Relaxed structures from a DFT study of P on Si's site at the C core of the basal 90° Shockley partial in SiC (P63mc)

They can include metastable forms and reference structures, such as a clean host or a free molecule. Learned potentials proposed many of the starting structures, and made any amorphous part.

The defect in the dipole's cell (C448PSi447, charge +1), relaxed in r2SCAN:
896
Lattice="19.5527 -20.1928 -1.5565 17.7566 20.1928 1.5522 0 0 12.3107" pbc="T T T"
C 8.89 -5.501 -0.064
C 10.669 -3.045 -0.062
C 17.58 -17.964 -0.014
Si 19.37 -17.341 -0.009
C 19.455 -15.448 -0.01
Si 15.939 -14.795 -0.011
Si 21.242 -14.823 -0.011
C 15.969 -12.903 -0.011
C 21.283 -12.92 -0.013
Si 14.205 -12.276 -0.012
Si 19.511 -12.287 -0.012
Si 24.852 -12.309 -0.02
C 14.204 -10.4 -0.013
C 19.52 -10.394 -0.012
C 24.865 -10.398 -0.014
Si 12.429 -9.794 -0.013
Si 17.742 -9.765 -0.011
Si 23.083 -9.755 -0.012
Si 28.432 -9.76 -0.016
C 12.41 -7.916 -0.018
C 17.719 -7.871 -0.011
C 23.075 -7.844 -0.01
C 28.441 -7.831 -0.009
Si 8.881 -7.357 -0.035
Si 14.17 -7.285 -0.013
Si 19.49 -7.241 -0.01
Si 24.857 -7.197 -0.009
Si 30.234 -7.205 -0.017
C 14.124 -5.398 -0.012
C 19.433 -5.35 -0.008
C 24.828 -5.285 -0.003
C 30.26 -5.288 -0.021
Si 10.643 -4.906 -0.027
Si 5.406 -4.814 -0.02
Si 15.874 -4.75 -0.009
Si 21.201 -4.706 -0.009
Si 32.081 -4.689 -0.011
Si 26.618 -4.617 0.031
C 5.494 -2.926 -0.017
C 15.758 -2.857 -0.008
C 21.082 -2.81 -0.012
C 32.164 -2.783 -0.016
Si 3.79 -2.238 0.012
Si 13.987 -2.242 0.017
Si 19.265 -2.196 -0.006
Si 24.641 -2.115 0.012
Si 30.375 -2.107 -0.028
C 13.786 -0.365 0.025
C 19.054 -0.312 -0.003
C 36.013 -0.303 -0.005
C 26.562 -2.683 0.091
C 4.058 -0.346 0.071
Si 5.931 0.246 0.123
Si 12.001 0.224 0.081
Si 27.169 0.538 0.371
Si 9.408 0.205 1.206
C 8.087 -3.028 1.359
Si 25.078 0.535 1.404
C 8.968 2.09 1.408
C 20.232 -17.98 1.533
C 22.12 -15.465 1.529
C 16.806 -15.431 1.527
Si 18.584 -14.807 1.527
Si 23.918 -14.85 1.521
C 13.325 -12.881 1.528
C 18.622 -12.911 1.527
C 23.953 -12.939 1.521
Si 16.856 -12.281 1.526
Si 22.178 -12.294 1.525
C 11.548 -10.409 1.526
C 16.858 -10.396 1.526
C 22.19 -10.393 1.527
C 27.539 -10.409 1.522
Si 9.771 -9.809 1.524
Si 15.084 -9.776 1.526
Si 20.408 -9.761 1.528
Si 25.76 -9.754 1.525
C 9.763 -7.941 1.511
C 15.06 -7.889 1.524
C 20.389 -7.861 1.529
C 25.761 -7.831 1.529
Si 11.526 -7.327 1.525
Si 16.824 -7.257 1.528
Si 22.167 -7.225 1.529
Si 27.548 -7.187 1.534
C 6.258 -5.455 1.515
C 11.505 -5.456 1.525
C 16.768 -5.369 1.53
C 22.116 -5.33 1.531
C 27.556 -5.267 1.547
Si 8.028 -4.881 1.459
Si 13.241 -4.788 1.531
Si 18.525 -4.726 1.53
Si 23.891 -4.675 1.533
Si 29.384 -4.655 1.533
C 2.892 -2.871 1.542
C 13.164 -2.895 1.541
C 18.405 -2.832 1.531
C 23.773 -2.781 1.535
C 29.454 -2.758 1.533
Si 6.376 -2.358 1.525
Si 11.405 -2.302 1.534
Si 16.606 -2.215 1.54
Si 21.937 -2.174 1.532
Si 33.118 -2.173 1.527
C 21.691 -0.292 1.53
C 33.362 -0.28 1.501
Si 19.894 0.329 1.54
Si 35.162 0.337 1.524
Si 29.926 0.395 1.524
C 14.38 2.177 1.548
C 19.724 2.221 1.541
Si 5.18 2.799 1.544
Si 10.75 2.755 1.512
Si 16.155 2.824 1.544
Si 21.469 2.866 1.54
Si 31.858 2.894 1.544
C 5.248 4.697 1.535
C 10.688 4.655 1.527
C 16.066 4.712 1.542
C 21.395 4.75 1.545
C 31.921 4.781 1.543
Si 7.054 5.309 1.508
Si 12.469 5.316 1.538
Si 17.838 5.356 1.542
Si 28.425 5.458 1.548
C 7.077 7.229 1.526
C 12.443 7.225 1.54
C 17.797 7.251 1.543
C 23.117 7.283 1.547
C 28.425 7.324 1.543
Si 10.654 7.855 1.537
Si 16.012 7.871 1.542
Si 21.341 7.887 1.544
Si 26.65 7.914 1.548
C 10.657 9.772 1.541
C 16.006 9.764 1.543
C 21.328 9.766 1.542
C 26.643 9.777 1.539
Si 14.229 10.403 1.543
Si 19.557 10.396 1.543
Si 24.866 10.382 1.54
C 14.251 12.309 1.547
C 19.572 12.287 1.544
C 24.865 12.252 1.535
Si 16.04 12.93 1.546
Si 21.345 12.898 1.542
C 16.096 14.824 1.549
C 21.39 14.781 1.543
Si 17.891 15.45 1.55
Si 27.661 -2.092 1.608
C 11.157 -0.425 1.592
C 1.347 -0.316 1.551
C 16.39 -0.331 1.556
Si 3.152 0.303 1.568
Si 14.575 0.289 1.586
C 3.354 2.194 1.551
C 30.083 2.289 1.558
C 24.91 2.387 1.551
Si 26.662 2.991 1.602
C 26.664 4.848 1.573
Si 23.146 5.404 1.551
C 18.007 17.347 1.556
Si 16.257 17.995 1.553
C 28.155 -0.239 1.737
C 6.75 -0.523 1.758
C 8.281 -0.529 2.472
Si 8.808 -2.355 2.909
Si 8.879 -7.343 3.046
C 8.877 -5.48 3.021
C 10.574 -2.939 3.049
Si 24.681 -2.119 3.044
C 24.408 -0.237 3.001
C 30.82 -0.248 3.015
Si 22.554 0.36 3.049
Si 7.938 2.72 2.972
C 7.954 4.64 3.024
C 17.575 -17.963 3.066
Si 19.366 -17.34 3.069
C 19.452 -15.447 3.067
Si 15.949 -14.781 3.067
Si 21.24 -14.822 3.066
C 15.976 -12.895 3.067
C 21.281 -12.919 3.064
Si 14.208 -12.277 3.068
Si 19.51 -12.287 3.066
Si 24.854 -12.311 3.058
C 14.205 -10.401 3.066
C 19.519 -10.394 3.067
C 24.866 -10.399 3.063
Si 12.431 -9.795 3.064
Si 17.741 -9.766 3.067
Si 23.084 -9.755 3.066
Si 28.432 -9.759 3.064
C 12.415 -7.922 3.058
C 17.717 -7.872 3.067
C 23.075 -7.844 3.068
C 28.441 -7.831 3.074
Si 14.172 -7.285 3.063
Si 19.488 -7.241 3.068
Si 24.858 -7.199 3.068
Si 30.234 -7.205 3.075
C 14.13 -5.405 3.063
C 19.431 -5.351 3.07
C 24.83 -5.289 3.069
C 30.262 -5.288 3.084
Si 5.409 -4.819 3.066
Si 10.614 -4.835 3.051
Si 15.873 -4.746 3.07
Si 21.198 -4.707 3.069
Si 32.088 -4.696 3.075
Si 26.621 -4.62 3.076
C 5.504 -2.941 3.072
C 15.766 -2.852 3.076
C 21.075 -2.815 3.069
C 32.183 -2.801 3.079
C 26.57 -2.687 3.079
Si 3.788 -2.248 3.08
Si 13.981 -2.245 3.089
Si 19.261 -2.198 3.073
Si 30.413 -2.111 3.07
C 13.698 -0.366 3.139
C 3.976 -0.35 3.11
C 19.044 -0.315 3.071
C 36.003 -0.301 3.075
Si 5.766 0.241 3.146
Si 0.505 0.322 3.094
Si 17.248 0.312 3.085
Si 32.564 0.361 3.052
C 6.069 2.13 3.066
C 11.661 2.118 3.083
C 17.069 2.204 3.081
C 22.353 2.247 3.081
C 32.711 2.256 3.077
C 27.526 2.378 3.148
Si 2.486 2.832 3.093
Si 13.454 2.785 3.088
Si 18.826 2.845 3.078
Si 24.07 2.93 3.101
Si 34.485 2.871 3.077
Si 29.277 2.999 3.093
C 13.376 4.68 3.079
C 18.74 4.731 3.08
C 24.029 4.802 3.101
C 29.299 4.852 3.083
Si 9.758 5.279 3.063
Si 15.157 5.337 3.082
Si 20.5 5.374 3.082
Si 25.782 5.445 3.107
Si 31.07 5.436 3.082
C 9.758 7.206 3.074
C 15.121 7.238 3.081
C 20.462 7.263 3.082
C 25.769 7.312 3.091
Si 7.977 7.864 3.069
Si 13.333 7.861 3.081
Si 18.682 7.879 3.081
Si 23.993 7.903 3.086
Si 29.309 7.918 3.082
C 13.331 9.767 3.083
C 18.671 9.765 3.082
C 23.982 9.771 3.08
Si 11.552 10.42 3.081
Si 16.898 10.4 3.082
Si 22.21 10.39 3.081
C 11.568 12.343 3.085
C 16.919 12.298 3.084
C 22.217 12.271 3.08
Si 18.699 12.918 3.084
Si 23.988 12.867 3.074
Si 13.366 12.952 3.084
C 18.754 14.808 3.087
C 13.412 14.852 3.085
Si 20.538 15.427 3.085
Si 15.222 15.468 3.087
C 15.33 17.366 3.089
Si 18.912 17.98 3.095
Si 11.823 0.223 3.19
Si 27.875 0.565 3.443
Si 8.339 0.217 4.295
C 8.062 -3.007 4.498
Si 29.97 0.541 4.473
C 8.796 2.081 4.501
C 20.231 -17.978 4.607
Si 22.036 -17.358 4.61
C 22.119 -15.464 4.603
C 16.804 -15.433 4.606
Si 18.583 -14.809 4.607
Si 23.918 -14.848 4.596
C 13.322 -12.887 4.607
C 18.622 -12.912 4.606
C 23.953 -12.938 4.597
Si 16.856 -12.281 4.607
Si 22.177 -12.294 4.602
C 11.549 -10.408 4.603
C 16.858 -10.395 4.606
C 22.19 -10.393 4.604
C 27.538 -10.41 4.599
Si 9.772 -9.81 4.599
Si 15.084 -9.774 4.605
Si 20.408 -9.76 4.605
Si 25.76 -9.753 4.603
C 9.764 -7.944 4.584
C 15.06 -7.888 4.604
C 20.391 -7.858 4.607
C 25.76 -7.829 4.608
Si 11.526 -7.324 4.59
Si 16.823 -7.256 4.606
Si 22.169 -7.222 4.607
Si 27.544 -7.178 4.613
C 6.258 -5.462 4.598
C 11.505 -5.456 4.583
C 16.768 -5.369 4.609
C 22.122 -5.324 4.608
C 27.534 -5.243 4.625
Si 8.018 -4.87 4.557
Si 13.247 -4.799 4.603
Si 18.525 -4.726 4.609
Si 23.902 -4.668 4.607
Si 29.339 -4.604 4.609
C 2.897 -2.865 4.622
C 13.179 -2.918 4.613
C 18.407 -2.833 4.612
C 23.806 -2.765 4.599
C 29.337 -2.63 4.605
Si 11.416 -2.364 4.629
Si 6.378 -2.298 4.609
Si 16.612 -2.216 4.616
Si 21.947 -2.172 4.602
Si 33.128 -2.174 4.609
C 1.363 -0.317 4.641
C 16.404 -0.331 4.623
C 21.691 -0.292 4.579
C 33.362 -0.281 4.607
Si 14.598 0.29 4.639
Si 19.892 0.328 4.601
Si 35.16 0.338 4.617
Si 25.118 0.387 4.6
C 3.369 2.188 4.635
C 14.397 2.18 4.622
C 19.718 2.22 4.616
C 24.957 2.286 4.632
C 30.141 2.392 4.622
Si 10.681 2.687 4.597
Si 5.2 2.784 4.627
Si 16.162 2.827 4.62
Si 21.462 2.866 4.617
Si 31.891 2.937 4.618
C 10.655 4.618 4.609
C 5.256 4.687 4.615
C 16.071 4.714 4.619
C 21.392 4.751 4.621
C 26.662 4.834 4.649
C 31.94 4.81 4.619
Si 7.062 5.296 4.587
Si 12.452 5.298 4.615
Si 17.841 5.358 4.62
Si 23.14 5.417 4.627
Si 28.425 5.447 4.631
C 7.08 7.222 4.604
C 12.435 7.215 4.617
C 17.799 7.252 4.62
C 23.113 7.291 4.624
C 28.425 7.317 4.623
Si 10.652 7.855 4.614
Si 16.014 7.872 4.62
Si 21.338 7.89 4.622
Si 26.65 7.913 4.626
C 10.657 9.772 4.618
C 16.006 9.766 4.621
C 21.326 9.768 4.62
C 26.643 9.776 4.616
Si 14.229 10.405 4.621
Si 19.556 10.397 4.621
Si 24.867 10.383 4.617
C 14.251 12.312 4.623
C 19.571 12.287 4.622
C 24.866 12.255 4.612
Si 16.04 12.931 4.623
Si 21.345 12.897 4.62
C 16.096 14.825 4.626
C 21.39 14.779 4.622
Si 17.892 15.451 4.627
C 18.007 17.35 4.633
Si 16.254 17.995 4.63
Si 27.379 -2.064 4.674
C 6.597 -0.403 4.687
Si 3.18 0.298 4.667
Si 26.668 2.973 4.676
C 11.024 -0.537 4.836
C 26.893 -0.232 4.798
C 9.484 -0.554 5.514
Si 8.974 -2.383 5.973
C 17.58 -17.964 6.142
Si 19.37 -17.341 6.146
C 19.455 -15.448 6.145
Si 15.939 -14.794 6.144
Si 21.242 -14.823 6.144
C 15.969 -12.903 6.144
C 21.283 -12.92 6.142
Si 14.205 -12.275 6.144
Si 19.511 -12.287 6.143
Si 24.852 -12.309 6.135
C 14.203 -10.399 6.143
C 19.519 -10.394 6.144
C 24.865 -10.398 6.141
Si 12.428 -9.791 6.141
Si 17.742 -9.765 6.144
Si 23.083 -9.755 6.143
Si 28.432 -9.76 6.139
C 12.409 -7.913 6.137
C 17.718 -7.871 6.145
C 23.074 -7.844 6.146
C 28.441 -7.831 6.146
Si 8.88 -7.356 6.12
Si 14.17 -7.284 6.143
Si 19.489 -7.24 6.146
Si 24.857 -7.197 6.147
Si 30.234 -7.205 6.138
C 8.889 -5.504 6.093
C 14.127 -5.404 6.147
C 19.433 -5.349 6.148
C 30.26 -5.288 6.135
Si 10.641 -4.89 6.137
Si 5.408 -4.813 6.135
Si 15.874 -4.748 6.148
Si 21.2 -4.706 6.147
Si 32.081 -4.689 6.144
C 5.499 -2.926 6.14
C 21.081 -2.81 6.145
C 32.164 -2.783 6.139
Si 30.375 -2.107 6.127
C 24.232 -0.261 6.103
C 36.013 -0.303 6.15
C 30.643 -0.215 6.079
Si 22.489 0.351 6.129
Si 32.497 0.372 6.125
C 11.688 2.119 6.141
Si 7.95 2.726 6.089
C 7.958 4.645 6.125
Si 9.758 5.284 6.143
Si 7.977 7.864 6.146
C 24.827 -5.285 6.152
Si 26.618 -4.617 6.186
C 10.652 -3.056 6.159
C 15.77 -2.856 6.157
C 26.562 -2.683 6.247
Si 13.991 -2.251 6.154
Si 3.794 -2.238 6.168
Si 19.263 -2.197 6.15
Si 24.64 -2.115 6.167
C 13.784 -0.366 6.181
C 4.059 -0.346 6.227
C 19.054 -0.312 6.152
Si 11.993 0.232 6.221
Si 0.5 0.323 6.168
Si 17.244 0.312 6.164
C 6.1 2.14 6.183
C 17.067 2.204 6.162
C 22.344 2.246 6.151
C 32.699 2.258 6.155
C 27.514 2.355 6.227
Si 13.466 2.798 6.151
Si 18.826 2.842 6.158
Si 24.065 2.934 6.154
Si 29.268 2.947 6.176
Si 34.481 2.868 6.158
C 13.381 4.688 6.155
C 18.74 4.729 6.159
C 24.027 4.803 6.159
C 29.293 4.821 6.169
Si 15.16 5.34 6.156
Si 20.501 5.373 6.16
Si 25.782 5.442 6.181
Si 31.063 5.425 6.16
C 9.759 7.209 6.152
C 15.123 7.24 6.158
C 20.462 7.262 6.161
C 25.768 7.311 6.167
Si 13.334 7.861 6.155
Si 18.682 7.879 6.16
Si 23.992 7.903 6.163
Si 29.31 7.92 6.16
C 13.333 9.765 6.158
C 18.671 9.765 6.16
C 23.983 9.77 6.157
Si 11.555 10.415 6.158
Si 16.898 10.4 6.16
Si 22.21 10.389 6.159
C 11.574 12.332 6.163
C 16.918 12.298 6.162
C 22.217 12.27 6.158
Si 13.369 12.949 6.164
Si 18.699 12.919 6.162
Si 23.989 12.864 6.153
C 13.418 14.848 6.168
C 18.755 14.81 6.164
Si 20.54 15.43 6.164
Si 15.225 15.467 6.166
C 15.336 17.365 6.17
Si 18.916 17.98 6.175
Si 5.931 0.245 6.276
Si 27.169 0.538 6.526
Si 9.403 0.21 7.354
C 8.089 -3.027 7.529
Si 8.029 -4.879 7.613
Si 25.078 0.535 7.559
C 8.967 2.095 7.567
C 20.232 -17.979 7.688
Si 22.039 -17.361 7.691
C 22.12 -15.465 7.684
C 16.806 -15.431 7.682
Si 18.584 -14.807 7.682
Si 23.918 -14.849 7.677
C 13.325 -12.881 7.683
C 18.622 -12.911 7.682
C 23.953 -12.938 7.676
Si 16.856 -12.281 7.682
Si 22.177 -12.294 7.68
C 11.548 -10.409 7.681
C 16.858 -10.396 7.682
C 22.19 -10.393 7.682
C 27.539 -10.409 7.678
Si 9.771 -9.809 7.679
Si 15.084 -9.776 7.682
Si 20.408 -9.761 7.683
Si 25.759 -9.753 7.68
C 9.764 -7.941 7.667
C 15.06 -7.889 7.682
C 20.389 -7.861 7.685
C 25.761 -7.831 7.685
Si 11.527 -7.328 7.681
Si 16.824 -7.256 7.684
Si 22.167 -7.225 7.685
Si 27.548 -7.187 7.69
C 6.259 -5.455 7.672
C 11.507 -5.459 7.687
C 16.768 -5.369 7.688
C 22.116 -5.33 7.686
C 27.556 -5.267 7.702
Si 13.242 -4.788 7.682
Si 18.525 -4.726 7.688
Si 23.891 -4.675 7.689
Si 29.384 -4.655 7.688
C 2.892 -2.871 7.697
C 13.166 -2.895 7.696
C 18.405 -2.832 7.692
C 23.773 -2.781 7.691
C 29.454 -2.758 7.689
Si 6.377 -2.358 7.685
Si 11.407 -2.301 7.681
Si 16.606 -2.215 7.698
Si 21.937 -2.174 7.688
Si 33.118 -2.173 7.683
C 11.156 -0.423 7.745
C 1.348 -0.316 7.707
C 16.391 -0.331 7.713
C 21.691 -0.292 7.685
C 33.362 -0.28 7.656
Si 3.153 0.304 7.723
Si 14.578 0.291 7.731
Si 19.894 0.329 7.695
Si 35.162 0.337 7.68
Si 29.926 0.395 7.68
C 3.354 2.194 7.706
C 14.382 2.179 7.704
C 19.724 2.221 7.696
C 30.083 2.289 7.714
C 24.91 2.387 7.707
Si 5.18 2.798 7.699
Si 10.75 2.758 7.667
Si 16.156 2.825 7.7
Si 21.469 2.866 7.695
Si 31.858 2.894 7.699
C 5.249 4.697 7.691
C 10.688 4.657 7.686
C 16.067 4.713 7.697
C 21.395 4.75 7.7
C 26.664 4.848 7.729
C 31.921 4.781 7.698
Si 7.055 5.31 7.663
Si 12.469 5.317 7.693
Si 17.839 5.357 7.697
Si 23.146 5.404 7.706
Si 28.425 5.458 7.703
C 7.077 7.23 7.682
C 12.443 7.226 7.695
C 17.797 7.251 7.698
C 23.117 7.283 7.702
C 28.425 7.324 7.698
Si 10.654 7.855 7.692
Si 16.012 7.871 7.698
Si 21.341 7.887 7.7
Si 26.65 7.915 7.703
C 10.657 9.772 7.697
C 16.006 9.765 7.699
C 21.328 9.766 7.698
C 26.643 9.778 7.694
Si 14.229 10.403 7.699
Si 19.557 10.396 7.699
Si 24.866 10.382 7.695
C 14.251 12.309 7.702
C 19.572 12.287 7.7
C 24.865 12.251 7.691
Si 16.04 12.93 7.702
Si 21.346 12.898 7.698
C 16.097 14.824 7.705
C 21.391 14.781 7.699
Si 17.892 15.45 7.705
C 18.008 17.347 7.711
Si 16.257 17.995 7.708
Si 27.661 -2.092 7.763
Si 26.662 2.991 7.757
C 6.75 -0.523 7.916
C 28.155 -0.238 7.892
C 8.281 -0.522 8.629
Si 8.799 -2.344 9.074
Si 7.938 2.722 9.126
C 17.575 -17.963 9.221
Si 19.366 -17.34 9.225
C 19.452 -15.447 9.222
Si 15.949 -14.782 9.222
Si 21.24 -14.821 9.221
C 15.976 -12.896 9.222
C 21.281 -12.919 9.22
Si 14.208 -12.278 9.223
Si 19.51 -12.287 9.221
Si 24.854 -12.31 9.213
C 14.206 -10.403 9.222
C 19.519 -10.395 9.222
C 24.866 -10.399 9.219
Si 12.432 -9.798 9.219
Si 17.741 -9.767 9.222
Si 23.084 -9.755 9.221
Si 28.432 -9.759 9.219
C 12.417 -7.926 9.214
C 17.718 -7.873 9.223
C 23.075 -7.844 9.223
C 28.441 -7.831 9.229
Si 8.881 -7.344 9.201
Si 14.172 -7.286 9.219
Si 19.489 -7.242 9.224
Si 24.858 -7.199 9.223
Si 30.234 -7.205 9.231
C 8.88 -5.476 9.177
C 14.127 -5.399 9.222
C 19.432 -5.351 9.226
C 24.83 -5.289 9.224
C 30.262 -5.288 9.239
Si 10.62 -4.851 9.211
Si 5.407 -4.819 9.22
Si 15.873 -4.747 9.228
Si 21.198 -4.707 9.225
Si 32.088 -4.696 9.23
Si 26.621 -4.62 9.231
C 5.498 -2.94 9.229
C 15.754 -2.852 9.242
C 21.076 -2.815 9.226
C 32.183 -2.802 9.234
C 26.57 -2.687 9.234
Si 3.784 -2.247 9.236
Si 13.976 -2.235 9.227
Si 19.262 -2.198 9.229
Si 24.682 -2.119 9.2
Si 30.413 -2.111 9.225
C 19.044 -0.314 9.228
C 36.003 -0.301 9.231
C 24.408 -0.236 9.156
C 30.82 -0.248 9.17
Si 0.504 0.322 9.249
Si 17.25 0.314 9.24
Si 22.554 0.361 9.204
Si 32.564 0.361 9.208
C 6.069 2.131 9.223
C 11.661 2.111 9.245
C 17.07 2.205 9.236
C 22.353 2.247 9.236
C 32.71 2.256 9.232
Si 13.457 2.785 9.244
Si 18.827 2.845 9.233
Si 34.485 2.871 9.232
Si 29.277 2.999 9.248
C 7.954 4.641 9.181
C 13.376 4.679 9.235
C 18.74 4.731 9.236
C 29.299 4.852 9.238
Si 9.757 5.28 9.219
Si 15.158 5.337 9.237
Si 20.5 5.375 9.237
Si 31.07 5.436 9.237
C 9.758 7.207 9.23
C 15.121 7.238 9.237
C 20.462 7.263 9.238
C 25.769 7.312 9.246
Si 7.977 7.864 9.224
Si 13.332 7.862 9.236
Si 18.682 7.879 9.237
Si 23.993 7.903 9.241
Si 29.31 7.918 9.237
C 13.331 9.767 9.238
C 18.671 9.766 9.237
C 23.983 9.771 9.235
Si 11.552 10.42 9.236
Si 16.898 10.4 9.238
Si 22.21 10.39 9.236
C 11.568 12.343 9.24
C 16.919 12.298 9.24
C 22.217 12.271 9.236
Si 18.699 12.918 9.24
Si 23.989 12.867 9.229
Si 13.366 12.952 9.239
C 18.754 14.808 9.242
C 13.412 14.852 9.241
Si 20.538 15.427 9.24
Si 15.222 15.468 9.243
C 15.33 17.366 9.244
C 10.6 -2.921 9.268
C 13.704 -0.363 9.292
C 3.976 -0.35 9.266
Si 5.766 0.242 9.302
Si 11.844 0.223 9.319
C 27.526 2.378 9.304
Si 24.07 2.93 9.256
C 24.029 4.802 9.256
Si 25.782 5.445 9.262
Si 18.912 17.98 9.25
Si 27.875 0.565 9.599
Si 8.34 0.219 10.445
Si 29.97 0.541 10.628
C 9.764 -7.945 10.74
Si 11.527 -7.338 10.745
C 11.505 -5.467 10.738
Si 8.014 -4.872 10.711
C 8.054 -3.009 10.651
C 21.692 -0.292 10.735
C 8.795 2.079 10.657
Si 7.062 5.296 10.743
C 20.231 -17.978 10.762
Si 22.036 -17.358 10.766
C 22.119 -15.463 10.759
C 16.804 -15.433 10.761
Si 18.583 -14.809 10.762
Si 23.918 -14.848 10.752
C 13.322 -12.888 10.762
C 18.622 -12.912 10.761
C 23.953 -12.938 10.752
Si 16.856 -12.281 10.762
Si 22.177 -12.294 10.757
C 11.549 -10.409 10.759
C 16.858 -10.396 10.762
C 22.19 -10.393 10.76
C 27.538 -10.41 10.755
Si 9.771 -9.812 10.754
Si 15.084 -9.776 10.76
Si 20.409 -9.76 10.761
Si 25.76 -9.753 10.758
C 15.06 -7.888 10.759
C 20.391 -7.859 10.762
C 25.76 -7.83 10.763
Si 16.824 -7.257 10.761
Si 22.169 -7.222 10.762
Si 27.544 -7.178 10.768
C 6.256 -5.463 10.753
C 16.768 -5.37 10.764
C 22.123 -5.324 10.763
C 27.534 -5.243 10.781
Si 13.238 -4.813 10.758
Si 18.526 -4.726 10.765
Si 23.903 -4.668 10.762
Si 29.339 -4.604 10.765
C 2.894 -2.865 10.777
C 13.117 -2.893 10.768
C 18.406 -2.833 10.768
C 23.807 -2.765 10.754
C 29.337 -2.63 10.761
P 11.407 -2.371 10.79
Si 6.369 -2.298 10.764
Si 16.612 -2.213 10.772
Si 21.949 -2.172 10.758
Si 33.128 -2.174 10.765
Si 27.379 -2.064 10.829
C 6.601 -0.403 10.846
C 1.362 -0.317 10.797
C 16.405 -0.329 10.778
C 33.362 -0.281 10.762
Si 3.179 0.299 10.823
Si 14.604 0.293 10.794
Si 19.893 0.329 10.756
Si 35.16 0.338 10.773
Si 25.118 0.387 10.755
C 3.368 2.189 10.79
C 14.399 2.18 10.777
C 19.719 2.221 10.771
C 24.957 2.286 10.788
C 30.141 2.392 10.777
Si 10.678 2.688 10.751
Si 5.199 2.784 10.783
Si 16.165 2.828 10.775
Si 21.463 2.866 10.772
Si 31.891 2.937 10.773
Si 26.668 2.973 10.831
C 10.654 4.616 10.764
C 5.256 4.688 10.77
C 16.071 4.714 10.774
C 21.392 4.751 10.776
C 26.662 4.834 10.804
C 31.94 4.81 10.774
Si 12.452 5.297 10.77
Si 17.841 5.358 10.775
Si 23.14 5.417 10.782
Si 28.425 5.447 10.787
C 7.08 7.222 10.759
C 12.435 7.214 10.773
C 17.798 7.252 10.776
C 23.114 7.291 10.78
C 28.425 7.317 10.779
Si 10.652 7.856 10.769
Si 16.013 7.871 10.775
Si 21.338 7.89 10.777
Si 26.65 7.913 10.782
C 10.657 9.772 10.774
C 16.006 9.765 10.776
C 21.326 9.768 10.775
C 26.643 9.775 10.771
Si 14.229 10.405 10.776
Si 19.556 10.397 10.776
Si 24.867 10.383 10.772
C 14.251 12.312 10.778
C 19.571 12.287 10.778
C 24.867 12.257 10.767
Si 16.04 12.931 10.779
Si 21.345 12.897 10.776
C 16.096 14.825 10.781
C 21.389 14.779 10.777
Si 17.891 15.451 10.782
C 18.006 17.35 10.788
Si 16.254 17.995 10.785
C 11.037 -0.593 10.993
C 26.893 -0.232 10.954
C 9.496 -0.571 11.654
Si 8.955 -2.383 12.119
C 30.643 -0.215 12.235
Si 7.949 2.725 12.245
C 24.232 -0.261 12.259
Si 0.5 0.323 12.323
Si 17.244 0.314 12.321
Si 22.489 0.351 12.284
Si 32.497 0.372 12.28
C 6.099 2.14 12.339
C 11.685 2.104 12.286
C 17.068 2.204 12.317
C 22.345 2.246 12.307
C 32.699 2.258 12.311
Si 13.467 2.793 12.305
Si 18.827 2.843 12.314
Si 24.065 2.934 12.31
Si 29.268 2.947 12.331
Si 34.481 2.868 12.314
C 7.958 4.644 12.28
C 13.379 4.684 12.31
C 18.74 4.729 12.314
C 24.027 4.804 12.314
C 29.293 4.821 12.324
Si 9.758 5.283 12.299
Si 15.16 5.339 12.311
Si 20.501 5.373 12.316
Si 25.782 5.442 12.336
Si 31.063 5.425 12.315
C 9.758 7.209 12.307
C 15.122 7.239 12.313
C 20.462 7.262 12.316
C 25.768 7.311 12.323
Si 7.977 7.864 12.301
Si 13.333 7.86 12.311
Si 18.682 7.879 12.315
Si 23.993 7.903 12.318
Si 29.31 7.919 12.315
C 13.333 9.764 12.313
C 18.671 9.765 12.315
C 23.983 9.771 12.312
Si 11.555 10.415 12.314
Si 16.897 10.399 12.315
Si 22.209 10.389 12.314
C 11.574 12.332 12.318
C 16.918 12.298 12.317
C 22.216 12.27 12.313
Si 13.369 12.949 12.319
Si 18.699 12.919 12.317
Si 23.988 12.863 12.308
C 13.418 14.848 12.323
C 18.754 14.809 12.32
Si 20.538 15.43 12.319
Si 15.225 15.467 12.321
C 15.336 17.365 12.325
Si 18.914 17.98 12.33
C 27.514 2.355 12.383
